Relaxed structures from a DFT study of the reaction SiCl* + H* → HCl* + Si* on Co/Si-terminated CoSi(100) precovered with 16.2 Si per nm²

They can include metastable forms and reference structures, such as a clean host or a free molecule. Learned potentials proposed many of the starting structures, and made any amorphous part.

A slab (Co48Si67), relaxed in rev-vdW-DF2 with the first 48 atoms held:
115
Lattice="12.4992 0 0 -3.1248 9.3744 0 0 0 27.5" pbc="T T F"
Co 0 2.219 6
Co 6.25 2.219 6
Co 3.125 5.344 6
Co 9.374 5.344 6
Co 0 8.469 6
Co 6.25 8.469 6
Si 0.983 0 6.055
Si 7.232 0 6.055
Si 4.107 3.125 6.055
Si 10.357 3.125 6.055
Si 0.983 6.25 6.055
Si 7.232 6.25 6.055
Si 4.687 0.58 6.874
Si 10.937 0.58 6.874
Co 2.468 1.562 6.929
Co 8.718 1.562 6.929
Si 1.562 3.704 6.874
Si 7.812 3.704 6.874
Co -0.657 4.687 6.929
Co 5.593 4.687 6.929
Si -1.562 6.829 6.874
Si 4.687 6.829 6.874
Co 2.468 7.812 6.929
Co 8.718 7.812 6.929
Co 4.687 2.468 8.21
Co 10.937 2.468 8.21
Co 1.562 5.593 8.21
Co 7.812 5.593 8.21
Co -1.562 8.718 8.21
Co 4.687 8.718 8.21
Si 0.58 1.562 8.264
Si 6.829 1.562 8.264
Si 3.704 4.687 8.264
Si 9.954 4.687 8.264
Si 0.58 7.812 8.264
Si 6.829 7.812 8.264
Co 5.344 0 9.138
Co 11.594 0 9.138
Si 3.125 0.983 9.084
Si 9.374 0.983 9.084
Co 2.219 3.125 9.138
Co 8.469 3.125 9.138
Si 0 4.107 9.084
Si 6.25 4.107 9.084
Co -0.906 6.25 9.138
Co 5.344 6.25 9.138
Si 3.125 7.232 9.084
Si 9.374 7.232 9.084
Co 0.012 2.226 10.438
Co 6.245 2.206 10.434
Co 3.123 5.326 10.425
Co 9.384 5.333 10.433
Co 0.005 8.46 10.439
Co 6.251 8.467 10.419
Si 0.996 0.005 10.482
Si 7.233 0.012 10.471
Si 4.109 3.113 10.481
Si 10.36 3.133 10.472
Si 0.98 6.244 10.488
Si 7.243 6.255 10.477
Si 4.691 0.561 11.313
Si 10.946 0.58 11.274
Si 1.577 3.707 11.312
Si 7.814 3.717 11.277
Co 5.61 4.68 11.321
Si -1.556 6.839 11.288
Si 4.704 6.814 11.276
Co 2.463 7.796 11.347
Co 8.734 7.825 11.334
Co 2.485 1.568 11.364
Co 8.722 1.58 11.358
Co -0.646 4.689 11.353
Co 7.83 5.604 12.64
Co 4.718 8.687 12.612
Si 0.624 1.585 12.712
Si 6.825 1.555 12.732
Co 4.675 2.431 12.677
Co 10.954 2.422 12.653
Si 3.745 4.668 12.688
Co 1.59 5.553 12.703
Si 6.844 7.845 12.716
Co -1.526 8.737 12.688
Si 9.95 4.612 12.758
Si 0.597 7.783 12.812
Si 3.152 7.118 13.417
Si 9.418 7.16 13.447
Si 9.357 0.884 13.491
Si -0.033 4.04 13.511
Si 6.257 4.003 13.457
Co -0.943 6.168 13.507
Si 3.154 0.89 13.564
Co 8.395 3.079 13.578
Co 5.364 6.186 13.563
Co 2.306 9.287 13.587
Co 8.477 9.36 13.568
Co 2.222 3.163 13.722
Si 11.272 2.001 14.894
Si 7.286 6.311 14.92
Si 4.342 8.849 14.908
Si 4.422 2.872 14.988
Si -2.034 9.253 14.958
Si 2.105 5.296 15.089
Si 8.813 4.526 15.322
Si 0.263 6.653 15.427
Si 1.083 2.171 15.486
Si 0.864 8.996 15.484
Si -2.04 6.26 15.621
Si 4.085 6.581 15.612
Si 8.025 8.412 15.72
Si 5.799 1.076 15.757
Si 5.625 4.849 15.845
Si 7.828 2.48 15.935
Si 9.495 0.801 15.965
Si 2.671 3.495 16.531
Si -2.461 8.143 17.045
